Relaxed crystal structures

Tl9SbTe6 (I4), relaxed in r2SCAN+rVV10:
{"group": "I4", "cell": {"a": 8.859, "c": 13.216}, "sites": [["Tl", "2a", 0, 0, 0], ["Tl", "8c", 0.1454, 0.3513, 0.6619], ["Tl", "8c", 0.1397, 0.6511, 0.8438], ["Sb", "2a", 0, 0, 0.4918], ["Te", "2a", 0, 0, 0.2706], ["Te", "2a", 0, 0, 0.7484], ["Te", "8c", 0.1507, 0.6778, 0.5025]]}
